Relaxed surfaces of Ba12Ga3O4 (Im-3)

Miller indices refer to the conventional cell with roughly a = 11.0 Å. A slab's termination, or an adsorbate's site, needn't be the most stable one. Unless it was free, the lattice is the bulk crystal's, which may come from another functional.

A (110) slab with Ba16Ga2O6 beyond the crystal's formula (28 Ba, 5 Ga and 10 O atoms), relaxed in r2SCAN+rVV10:
43
Lattice="9.3757 0 0 -3.1252 8.8395 0 0 0 35.4261" pbc="T T F"
Ba 7.052 6.085 8.695
Ba 2.069 7.031 9.034
Ba 5.482 2.579 10.15
O 7.29 4.366 10.255
O 4.985 0.072 10.4
Ba -0.141 3.255 11.471
Ba 2.89 0.398 11.883
Ba 3.477 8.249 12.311
Ba 6.65 5.662 12.516
Ba 2.957 4.543 13.414
O 1.647 2.235 13.784
Ga 6.484 2.396 13.809
Ga 0.133 6.721 14.091
O 4.756 6.699 14.083
Ba 0.062 0.206 14.5
Ba 3.653 1.49 15.491
Ba 0.11 3.649 15.61
Ba 5.956 5.141 15.984
Ba 3.005 7.386 16.014
Ba -0.422 6.973 17.491
O 4.688 0 17.713
O -1.563 4.42 17.713
Ga 3.125 4.42 17.713
Ba 6.672 1.867 17.935
Ba 3.245 1.453 19.412
Ba 0.295 3.698 19.442
Ba 6.14 5.191 19.816
Ba 2.598 7.349 19.935
Ba 6.188 8.634 20.926
O 1.495 2.14 21.343
Ga 6.117 2.118 21.335
Ga -0.233 6.443 21.617
O 4.603 6.605 21.642
Ba 3.294 4.296 22.012
Ba -0.4 3.177 22.91
Ba 2.774 0.591 23.115
Ba 3.36 8.442 23.543
Ba 6.391 5.585 23.955
O 1.266 8.767 25.026
O -1.04 4.474 25.171
Ba 0.768 6.26 25.276
Ba 4.181 1.808 26.392
Ba -0.802 2.755 26.731

A (110) slab with Ba14GaO2 beyond the crystal's formula (50 Ba, 10 Ga and 14 O atoms), relaxed in r2SCAN+rVV10:
74
Lattice="9.3757 0 0 -3.1252 17.679 0 0 0 31.9493" pbc="T T F"
Ba 4.539 2.276 7.846
Ba 3.638 16.274 8.207
Ba -0.409 6.379 8.506
O 4.928 0.063 8.701
Ba -0.156 16.525 9.836
Ba 0.092 2.378 9.96
Ba 5.433 8.271 10.122
Ba -0.379 10.11 10.431
Ba 3.003 12.033 10.41
Ba 2.77 5.359 10.526
Ba 6.442 13.87 10.572
Ba 5.902 0.848 11.055
Ba 6.523 4.621 11.689
Ga 2.962 2.184 11.95
Ga -0.163 6.725 11.88
O 4.571 6.635 12.017
Ga 3.29 15.215 12.031
O -1.527 15.399 12.105
O 7.913 2.163 12.183
O 1.435 11.02 12.172
Ga 6.012 10.935 12.275
Ba 6.078 17.326 12.409
Ba 2.593 8.586 12.493
Ba 0.35 13.576 12.619
Ba 0.207 3.505 13.67
Ba 0.062 17.09 13.8
Ba 6.175 7.748 13.912
Ba 3.576 4.948 14.066
Ba -0.487 10.299 14.079
Ba 3.298 11.775 14.198
Ba 6.398 14.021 14.275
Ba 6.418 1.625 14.52
Ba 0.049 6.709 15.432
Ba 3.157 15.494 15.42
O 1.663 4.477 15.924
Ga 6.385 4.597 15.87
O 4.688 0 15.975
O -1.563 8.839 15.975
O 4.587 13.202 16.025
Ga -0.134 13.082 16.08
Ba 3.093 2.185 16.529
Ba 6.202 10.97 16.518
Ba -0.167 16.054 17.43
Ba -0.148 3.658 17.675
Ba 2.952 5.904 17.752
Ba 6.738 7.38 17.87
Ba 2.675 12.731 17.883
Ba 0.076 9.931 18.037
Ba 6.188 0.589 18.15
Ba 6.044 14.174 18.279
Ba 5.901 4.103 19.331
Ba 0.172 0.353 19.54
Ba 3.658 9.093 19.456
Ga 0.238 6.744 19.674
O 7.777 2.28 19.844
O 4.815 6.659 19.777
O -1.663 15.516 19.767
Ga 2.961 2.464 19.919
O 1.679 11.043 19.932
Ga 3.289 15.495 20
Ga 6.414 10.954 20.069
Ba -0.273 13.058 20.261
Ba 0.348 16.831 20.894
Ba -0.191 3.809 21.377
Ba 3.48 12.32 21.424
Ba 3.248 5.646 21.54
Ba 6.629 7.568 21.519
Ba 0.818 9.408 21.827
Ba 6.159 15.301 21.989
Ba 6.406 1.154 22.113
O 1.323 17.616 23.248
Ba 6.66 11.3 23.444
Ba 2.613 1.405 23.742
Ba 1.711 15.403 24.103

A (110) slab with Ba6GaO2 beyond the crystal's formula (18 Ba, 4 Ga and 6 O atoms), relaxed in r2SCAN+rVV10:
28
Lattice="9.3757 0 0 -3.1252 8.8395 0 0 0 26.932" pbc="T T F"
Ba 2.856 1.186 8.162
Ba 6.085 5.752 8.162
Ba 6.615 1.952 9.186
O 4.567 0.234 9.678
O 7.553 4.456 9.678
Ba 0.012 6.621 9.947
Ga -2.854 8.648 9.918
Ba 0.07 3.006 11.256
Ba 3.44 7.772 11.256
Ba 3.481 1.094 11.91
Ba 6.379 5.193 11.91
Ba -2.881 8.667 13.394
O 1.563 2.21 13.466
Ga 6.25 2.21 13.466
Ba 2.881 4.593 13.538
Ga 0 6.63 13.466
O 4.688 6.63 13.466
Ba -0.356 3.326 15.022
Ba 2.996 8.067 15.022
Ba 3.055 1.414 15.676
Ba 5.936 5.488 15.676
Ga 2.854 4.611 17.014
Ba -0.012 6.638 16.985
O -1.442 4.186 17.254
O 1.823 8.804 17.254
Ba 5.886 2.468 17.746
Ba 0.269 3.234 18.77
Ba 3.291 7.508 18.77

A (110) slab with Ba22Ga2O2 beyond the crystal's formula (70 Ba, 14 Ga and 18 O atoms), relaxed in r2SCAN+rVV10:
102
Lattice="9.3757 0 0 -3.1252 17.679 0 0 0 37.9268" pbc="T T F"
Ba 2.026 0.609 8.268
Ba 2.497 15.307 8.292
Ba 6.851 14.177 8.91
Ba 0.791 10.01 9.027
Ba 5.839 2.069 9.207
Ba 3.351 5.691 9.332
Ba -0.174 3.813 9.708
Ba 6.399 7.864 9.814
Ba 4.297 11.471 10.208
Ga 2.868 2.495 10.953
Ba 5.267 17.468 10.952
O 7.559 2.382 11.235
O 1.707 10.808 11.19
Ga 3.839 14.458 11.213
O 4.561 6.648 11.38
Ga -0.157 6.784 11.433
Ba 0.732 13.238 11.365
Ba 6.377 4.76 11.834
Ba 2.656 8.47 11.872
Ba 0.09 17.114 12.13
Ba -0.696 9.976 12.83
Ba 2.852 5.03 13.064
Ba 5.801 1.642 13.311
Ba 0.091 2.593 13.36
Ba 6.563 14.087 13.419
Ba 3.143 11.832 13.706
Ba 5.708 7.829 13.84
Ba 3.058 15.447 14.473
Ba -0.351 6.302 14.811
Ga 0.208 12.993 15.013
O 4.804 0.006 15.09
O 1.435 4.174 15.094
O 7.74 8.834 15.149
Ga 6.089 4.441 15.232
O 4.777 13.327 15.222
Ba 3.061 2.067 15.638
Ba 6.466 11.235 15.696
Ba 0.518 9.665 16.614
Ba 0.191 16.168 16.721
Ba 3.228 5.772 16.758
Ba 6.473 0.848 17.002
Ba 3.12 12.521 17.313
Ba 5.938 14.774 17.278
Ba -0.003 3.617 17.355
Ba 6.622 7.822 17.483
Ba -0.44 12.933 18.662
Ba 6.012 4.253 18.785
O 1.533 11.013 18.848
Ga 3.225 2.201 18.895
Ga 0 6.63 18.963
O 4.688 6.63 18.963
Ga 6.151 11.059 19.031
O -1.563 15.469 18.963
Ga 3.125 15.469 18.963
O 7.843 2.246 19.079
Ba 3.363 9.006 19.142
Ba 0.44 0.326 19.265
Ba 2.754 5.437 20.444
Ba 6.256 0.739 20.614
Ba 0.003 9.643 20.572
Ba 0.312 16.164 20.649
Ba 2.903 12.411 20.925
Ba 6.148 7.487 21.169
Ba 6.059 14.77 21.205
Ba -0.518 3.594 21.312
Ba 2.91 2.024 22.231
Ba 6.315 11.193 22.289
Ga 3.286 8.819 22.695
O 1.474 17.611 22.704
O 1.635 4.425 22.778
O -1.435 9.085 22.833
O 4.572 13.254 22.837
Ga 9.168 0.266 22.914
Ba 0.351 6.958 23.116
Ba 3.193 15.491 23.453
Ba 3.668 5.43 24.087
Ba 6.233 1.428 24.221
Ba -0.312 16.851 24.508
Ba -0.091 10.667 24.567
Ba 3.575 11.618 24.616
Ba 6.524 8.229 24.863
Ba 0.696 3.283 25.096
Ba 6.161 13.824 25.796
Ba 6.72 4.789 26.055
Ba 2.999 8.5 26.092
Ga 0.157 6.475 26.494
O 4.814 6.611 26.547
Ba 8.644 0.021 26.562
O 7.669 2.451 26.737
O 1.817 10.877 26.692
Ga 2.412 16.48 26.713
Ga 6.507 10.764 26.973
Ba 0.983 13.47 26.975
Ba 5.079 1.789 27.719
Ba 2.977 5.395 28.113
Ba 0.174 9.446 28.219
Ba 6.025 7.568 28.595
Ba 3.536 11.19 28.72
Ba 8.584 3.249 28.9
Ba -0.6 16.761 29.016
Ba 3.754 15.632 29.635
Ba -2.026 12.65 29.659

A (110) slab (24 Ba, 6 Ga and 8 O atoms), relaxed in r2SCAN+rVV10 with the first 15 atoms held:
38
Lattice="9.3757 0 0 -3.1252 8.8395 0 0 0 30.691" pbc="T T F"
Ba -2.783 8.597 13.397
O 1.563 2.21 13.466
Ga 6.25 2.21 13.466
Ba 2.783 4.662 13.535
Ga 0 6.63 13.466
O 4.688 6.63 13.466
Ba -0.342 3.253 15.136
Ba 3.069 8.078 15.136
Ba 3.181 1.488 15.555
Ba 5.908 5.344 15.555
Ba 0.056 6.59 16.874
O 4.688 0 17.294
O -1.563 4.42 17.294
Ga 3.125 4.42 17.294
Ba 6.194 2.249 17.713
Ba 2.849 1.216 8.162
Ba 6.053 5.748 8.162
Ba 6.644 1.932 9.12
O 4.569 0.258 9.652
O 7.531 4.446 9.652
Ba 0.035 6.605 9.894
Ga -2.834 8.634 9.916
Ba 0.047 2.963 11.314
Ba 3.473 7.808 11.314
Ba 3.52 1.101 11.888
Ba 6.386 5.153 11.888
Ba 0.375 3.19 18.854
Ba 3.368 7.423 18.854
Ba 3.38 0.729 19.613
Ba 6.69 5.41 19.613
Ga 0.431 6.325 20.636
Ga 6.62 1.948 20.863
O 1.457 2.245 21.023
O 4.62 6.718 21.023
Ba 3.447 4.192 21.091
Ba -2.968 8.728 21.331
Ba -0.201 3.526 22.506
Ba 2.859 7.854 22.506

A (110) slab (48 Ba, 12 Ga and 16 O atoms), relaxed in r2SCAN+rVV10 with the first 30 atoms held:
76
Lattice="9.3757 0 0 -3.1252 17.679 0 0 0 31.1104" pbc="T T F"
Ba 2.783 8.597 13.397
Ba 5.908 17.437 13.397
Ga 3.125 2.21 13.466
O 7.813 2.21 13.466
Ba 6.593 4.662 13.535
Ga 0 6.63 13.466
O 4.688 6.63 13.466
O 1.563 11.049 13.466
Ga 6.25 11.049 13.466
Ba 0.342 13.501 13.535
O -1.563 15.469 13.466
Ga 3.125 15.469 13.466
Ba 0.342 3.253 15.136
Ba 6.306 8.078 15.136
Ba 3.468 12.093 15.136
Ba 0.056 16.917 15.136
Ba 6.194 1.488 15.555
Ba 3.468 5.344 15.555
Ba -0.056 10.327 15.555
Ba 6.593 14.184 15.555
Ba -0.056 6.59 16.874
Ba 3.069 15.429 16.874
O 4.688 0 17.294
O 1.563 4.42 17.294
Ga 6.25 4.42 17.294
O -1.563 8.839 17.294
Ga 0 13.259 17.294
O 4.688 13.259 17.294
Ba 3.181 2.249 17.713
Ba 6.306 11.089 17.713
Ba 3.505 5.563 8.239
Ba 6.63 14.403 8.239
Ba 2.974 1.678 8.897
Ba 6.099 10.518 8.897
O 2.143 4.094 9.602
Ba -0.103 7.096 9.566
O 5.268 12.934 9.602
Ba 3.022 15.935 9.566
O 4.593 0.082 9.908
O 7.718 8.922 9.908
Ga 3.039 8.481 9.979
Ga 6.164 17.321 9.979
Ba 0.158 2.973 11.061
Ba 3.283 11.812 11.061
Ba 5.969 7.76 11.424
Ba -0.281 16.599 11.424
Ba 5.955 1.374 11.644
Ba -0.296 10.214 11.644
Ba 2.947 5.184 11.862
Ba 6.072 14.024 11.862
Ba 6.288 7.286 18.938
Ba 0.038 16.126 18.938
Ba -0.391 3.541 18.953
Ba 2.734 12.381 18.953
Ba 6.026 0.754 19.411
Ba -0.224 9.593 19.411
Ba 2.695 5.434 19.789
Ba 5.82 14.273 19.789
Ba 0.239 0.142 20.486
Ba 3.364 8.982 20.486
O 4.73 6.67 20.925
O -1.52 15.51 20.925
Ga -0.343 6.535 21.043
Ga 2.782 15.375 21.043
Ga 3.119 1.9 21.062
Ga 6.244 10.739 21.062
Ba 5.955 4.198 21.151
Ba -0.295 13.037 21.151
O 7.872 2.084 21.264
O 1.621 10.923 21.264
Ba 0.404 3.453 22.728
Ba 3.53 12.292 22.728
Ba 5.968 7.717 22.782
Ba -0.282 16.557 22.782
Ba 6.701 0.608 22.967
Ba 0.451 9.448 22.967

A (100) slab (24 Ba, 6 Ga and 8 O atoms), relaxed in r2SCAN+rVV10 with the first 19 atoms held:
38
Lattice="10.8261 0 0 0 10.8261 0 0 0 24.2647" pbc="T T F"
Ga 5.413 0 10.952
Ba 2.458 3.052 10.952
Ba 8.368 3.052 10.952
Ga 0 5.413 10.952
Ga 5.413 5.413 10.952
Ba 2.458 7.774 10.952
Ba 8.368 7.774 10.952
Ba 5.413 2.955 13.313
Ba 5.413 7.872 13.313
Ba 3.052 0 13.41
Ba 7.774 0 13.41
O 2.707 2.707 13.658
O 8.12 2.707 13.658
O 2.707 8.12 13.658
O 8.12 8.12 13.658
Ba 2.361 5.413 13.906
Ba 8.465 5.413 13.906
Ba 0 2.458 14.003
Ba 0 8.368 14.003
Ba 0 3.004 7.825
Ba 0 7.822 7.825
Ba 2.984 5.413 7.991
Ba 7.842 5.413 7.991
Ba 2.53 0 8.362
Ba 8.297 0 8.362
O 2.617 2.73 8.419
O 8.21 2.73 8.419
O 2.617 8.096 8.419
O 8.21 8.096 8.419
Ba 5.413 2.497 8.583
Ba 5.413 8.329 8.583
Ga 5.413 0 15.744
Ga 0 0 15.989
Ga 0 5.413 16.079
Ba 2.787 2.329 16.419
Ba 8.039 2.329 16.419
Ba 2.787 8.497 16.419
Ba 8.039 8.497 16.419

A (111) slab (48 Ba, 12 Ga and 16 O atoms), relaxed in r2SCAN+rVV10 with the first 23 atoms held:
76
Lattice="15.3104 0 0 7.6552 13.2592 0 0 0 28.0145" pbc="T T F"
O 0 0 12.644
O 7.655 0 12.644
O 3.828 6.63 12.644
O 11.483 6.63 12.644
Ba 17.049 5.344 13.864
Ba 11.414 9.082 13.864
Ba 17.468 12.093 13.864
Ga 3.828 2.21 14.206
Ga 11.483 2.21 14.206
Ba 14.891 2.249 14.15
Ga 7.655 8.839 14.206
Ba 21.227 11.771 14.15
Ba 9.813 12.498 14.15
Ba 8.075 2.17 14.262
Ba 5.497 5.181 14.262
Ba 9.394 5.908 14.262
Ba 13.153 5.586 14.549
Ba 19.207 8.597 14.549
Ba 13.572 12.335 14.549
O 7.655 4.42 15.769
O 15.31 4.42 15.769
O 11.483 11.049 15.769
O 19.138 11.049 15.769
Ba 5.623 2.631 7.774
Ba 10.22 3.554 7.774
Ba 7.122 7.074 7.774
Ba 15.732 6.565 8.149
Ba 13.13 9.612 8.149
Ba 17.069 10.341 8.149
Ba 13.755 2.934 8.392
Ba 21.203 10.445 8.392
Ba 10.974 13.14 8.392
Ga 12.302 6.081 8.494
Ga 19.203 7.613 8.494
Ga 14.426 12.823 8.494
O 15.31 8.839 9.409
O 3.918 2.123 9.524
O 11.513 2.331 9.524
O 7.535 8.805 9.524
Ba 9.449 0.793 10.471
Ba 3.618 4.68 10.471
Ba 9.899 7.786 10.471
Ga 15.236 4.445 11.095
Ga 19.153 10.972 11.095
Ga 11.542 11.101 11.095
Ba 13.08 0.699 11.19
Ba 1.72 1.582 11.19
Ba 13.613 7.408 11.227
Ba 17.399 8.086 11.227
Ba 8.165 10.978 11.19
Ba 14.919 11.025 11.227
Ba 5.562 1.159 11.387
Ba 11.526 4.237 11.387
Ba 5.878 7.863 11.387
Ba 11.559 0.202 16.904
Ba 2.05 3.148 16.904
Ba 9.356 9.91 16.904
Ga 7.92 0.146 17.113
Ga 3.821 6.328 17.113
Ga 11.224 6.786 17.113
Ba 5.999 2.913 17.204
Ba 9.788 3.739 17.204
Ba 7.179 6.607 17.204
Ba 15.759 6.549 17.574
Ba 13.102 9.597 17.574
Ba 17.07 10.373 17.574
O 15.31 8.839 17.8
Ba 13.325 3.49 18.028
Ba 20.936 9.795 18.028
Ba 11.67 13.233 18.028
O 11.317 2.192 18.602
O 3.895 2.363 18.602
O 7.754 8.704 18.602
Ba 9.618 1.258 20.009
Ba 3.935 4.301 20.009
Ba 9.412 7.701 20.009

A (211) slab (36 Ba, 9 Ga and 12 O atoms), relaxed in r2SCAN+rVV10 with the first 21 atoms held:
57
Lattice="9.3757 0 0 0 15.3104 0 0 0 28.8963" pbc="T T F"
Ba 6.593 13.572 12.157
Ba 6.194 9.813 12.32
Ba 0.342 11.551 12.839
Ga 0 0 13.081
O 4.688 0 13.081
O 4.688 7.655 13.081
Ba 9.033 3.759 13.323
Ba 3.181 5.497 13.843
Ba 2.783 1.738 14.006
Ba 3.468 13.153 14.248
Ba 3.181 9.394 14.569
Ba 6.306 0.419 15.251
O 1.563 3.828 15.291
Ga 6.25 3.828 15.291
Ba 6.194 7.236 15.331
O 1.563 11.483 15.291
Ga 6.25 11.483 15.291
Ba 9.32 13.572 16.013
Ba 9.033 9.813 16.334
Ba 0.342 5.917 16.577
Ba 9.32 2.158 16.739
Ba 2.996 1.407 7.81
Ba 5.89 4.499 8.868
O 1.45 0.171 9.034
Ba 5.808 11.246 8.993
Ba 0.329 5.648 9.21
O 1.407 7.668 9.305
Ga 6.69 7.833 9.329
Ba 0.158 9.629 9.34
Ba 9.271 13.514 9.283
Ba 9.362 1.963 10.198
Ba 3.45 7.777 10.594
O 7.764 11.751 10.651
Ga 3.003 3.676 10.798
O 7.548 3.955 10.802
Ba 3.008 14.767 11.011
Ga 3.248 11.371 11.247
Ba 5.838 2.187 11.874
Ba 6.726 6.146 11.981
Ba 3.473 3.835 17.186
Ga 3.209 7.465 17.439
O 7.81 0.088 17.696
O 7.853 7.629 17.657
Ba 2.565 11.291 18.096
Ba 5.794 13.505 18.101
Ba 5.833 9.525 18.281
Ba 6.582 5.566 18.697
Ga 8.491 11.5 19.107
Ba 6.612 2.042 19.303
O 4.678 11.583 19.372
Ga 0.32 3.956 19.466
O 4.548 3.745 19.638
Ba 9.236 8.159 19.742
Ba 9.148 14.614 19.714
Ba 3.188 5.775 20.424
Ba 2.917 2.04 20.503
Ba 5.8 11.749 21.411

A (301) slab (36 Ba, 9 Ga and 12 O atoms), relaxed in r2SCAN+rVV10 with the first 19 atoms held:
57
Lattice="10.8261 0 0 5.4131 17.1176 0 0 0 25.3545" pbc="T T F"
Ba 10.826 15.75 11.324
Ga 5.413 6.847 11.572
O 8.12 15.406 11.572
O 13.533 15.406 11.572
Ba 5.413 15.061 11.821
Ba 8.368 9.742 12.537
Ba 13.285 9.742 12.537
Ba 2.361 0.777 12.664
Ba 8.465 0.777 12.664
Ba 5.413 3.297 12.878
O 2.707 3.424 13.284
O 8.12 3.424 13.284
Ga 5.413 11.982 13.284
Ga 10.826 11.982 13.284
Ba 10.826 3.55 13.69
Ba 3.052 6.07 13.905
Ba 7.774 6.07 13.905
Ba 8.368 14.223 14.031
Ba 13.285 14.223 14.031
Ba 10.826 4.68 7.866
Ba 5.413 4.814 8.392
O 2.473 5.216 8.556
O 8.353 5.216 8.556
Ga 10.826 14.086 8.648
Ba 8.088 16.641 9.034
Ba 13.564 16.641 9.034
Ba 2.638 7.553 9.266
Ba 8.188 7.553 9.266
Ba 10.826 10.533 9.321
Ga 5.413 1.676 10.103
O 8.254 10.24 10.109
O 13.399 10.24 10.109
Ba 5.413 10.177 10.169
Ga 10.826 1.48 10.257
Ba 8.227 12.904 10.436
Ba 13.425 12.904 10.436
Ba 2.55 3.732 10.546
Ba 8.276 3.732 10.546
Ba 5.413 8.768 14.93
Ba 10.826 8.227 15.001
Ga 5.413 16.689 15.061
O 8.146 8.522 15.311
O 13.506 8.522 15.311
Ba 2.877 3.041 16.01
Ba 7.949 3.041 16.01
Ga 5.413 5.354 16.091
Ba 8.401 11.018 16.125
Ba 13.251 11.018 16.125
Ga 10.826 5.308 16.337
Ba 5.413 13.358 16.379
O 8.248 13.774 16.605
O 13.404 13.774 16.605
Ba 10.826 13.654 17.244
Ba 7.777 16.054 17.429
Ba 13.875 16.054 17.429
Ba 2.754 7.143 17.524
Ba 8.072 7.143 17.524

A (311) slab (84 Ba, 21 Ga and 28 O atoms), relaxed in r2SCAN+rVV10 with the first 46 atoms held:
133
Lattice="15.3104 0 0 -7.6552 25.3895 0 0 0 27.1336" pbc="T T F"
Ba -1.738 23.353 11.431
Ba -5.497 23.773 11.522
Ba 1.738 10.975 11.58
O 0 0 12.009
O 7.655 0 12.009
O -3.828 12.695 12.009
O 3.828 12.695 12.009
Ba 5.917 14.414 12.439
Ba 13.153 1.616 12.497
Ba 9.394 2.037 12.588
Ba -3.759 20.394 12.647
Ba 2.158 14.752 12.705
Ba 8.075 8.016 12.796
Ga 3.828 8.078 12.826
Ga 11.483 8.078 12.826
Ga 0 20.773 12.826
Ba 5.497 1.405 12.946
Ba -0.419 8.141 12.855
Ba 3.759 21.153 13.004
Ba -1.738 14.12 13.063
Ba 1.738 1.743 13.212
Ba 9.813 14.541 13.154
O 3.828 3.462 13.642
O 11.483 3.462 13.642
O 0 16.157 13.642
O 7.655 16.157 13.642
Ba 5.917 5.182 14.071
Ba 5.497 17.773 14.129
Ba 1.738 18.194 14.22
Ba 2.158 5.52 14.337
Ba 11.551 11.161 14.279
Ba 0.419 24.173 14.428
Ga 0 11.541 14.458
Ga -3.828 24.235 14.458
Ga 3.828 24.235 14.458
Ba 7.236 24.297 14.487
Ba 3.759 11.92 14.636
Ba -2.158 17.562 14.578
Ba 13.572 4.887 14.695
Ba 9.813 5.308 14.786
Ba 9.394 17.9 14.845
O 0 6.924 15.274
O 7.655 6.924 15.274
O -3.828 19.619 15.274
O 3.828 19.619 15.274
Ba -1.738 21.339 15.703
Ba 0.284 10.862 8.089
Ba 7.537 10.895 8.086
Ba 6.44 16.604 8.06
Ba 1.545 16.743 8.103
Ba -3.807 23.302 8.211
Ba 9.71 4.183 8.251
Ba 13.418 3.956 8.418
Ga 11.308 10.579 8.449
Ga 3.712 10.17 8.779
Ga 8.202 22.868 8.802
O 11.672 5.638 8.886
Ba -2.065 7.805 8.863
O 7.562 18.517 9.023
Ba -5.655 19.86 9.028
O 0.267 18.441 9.094
Ba -1.791 19.944 9.242
Ba 5.789 7.286 9.253
O 3.837 6 9.367
Ba 5.753 20.278 9.438
Ba 0.596 0.845 9.487
Ba 4.041 13.402 9.467
Ba 7.225 1.176 9.631
Ba 9.662 7.823 9.584
Ba -4.057 14.079 9.558
Ba 1.912 7.334 9.658
Ga 11.39 1.601 9.767
Ga 7.696 13.816 9.858
Ba 2.005 20.087 10.014
O -0.163 9.434 10.076
Ga 3.937 0.686 10.173
O -3.491 21.717 10.189
O 7.724 9.382 10.28
O 3.914 21.956 10.585
Ba 5.716 23.867 10.671
Ba 4.047 4.126 10.788
Ga 3.953 17.18 10.804
Ba 2.154 23.931 10.886
Ba -2.199 10.829 11.048
Ga 7.857 4.799 11.12
Ba -0.487 17.192 11.236
Ba 8.067 17.223 11.22
Ba 9.355 11.26 11.268
Ba 5.589 10.594 11.429
Ba 11.487 5.021 11.471
Ga -3.844 17.236 11.505
Ba 5.703 8.887 15.598
Ga 3.82 15.035 15.71
Ba 11.442 1.918 15.781
Ba 1.811 8.989 15.777
Ba 0.334 14.938 15.986
Ba -5.722 21.684 16.035
Ba 7.234 15.021 16.051
Ga -0.215 2.206 16.217
Ba -2.145 8.248 16.304
Ga -3.657 15.23 16.426
Ba 1.993 21.206 16.436
Ba 3.755 2.755 16.489
Ba 5.887 21.011 16.541
O 11.523 10.381 16.737
O 0.222 23.112 16.749
O 7.494 23.115 16.731
Ba 9.648 8.672 16.767
Ga 3.851 6.414 16.939
O 3.973 10.596 17.075
Ga 7.633 18.268 17.413
Ba -1.526 11.716 17.532
Ga 11.375 5.439 17.554
Ba 7.073 6.087 17.627
Ba -2.067 24.749 17.6
Ba 0.558 5.771 17.664
Ba 10.069 12.526 17.694
Ba 4.153 17.644 17.69
Ba -4.086 18.589 17.743
Ba 5.557 24.561 17.661
O 3.753 0.813 17.897
Ba -5.995 25.145 17.886
Ba 2.259 12.705 18.14
Ba 6.106 12.065 18.194
O -0.048 13.687 18.247
O 7.909 13.755 18.248
Ba 1.839 24.467 18.177
O 11.207 1.263 18.326
Ba 9.441 2.907 18.845
Ba 13.142 2.884 18.95
Ba 3.754 8.99 18.985
Ba -1.539 15.269 19.226
Ba 8.443 15.708 19.545
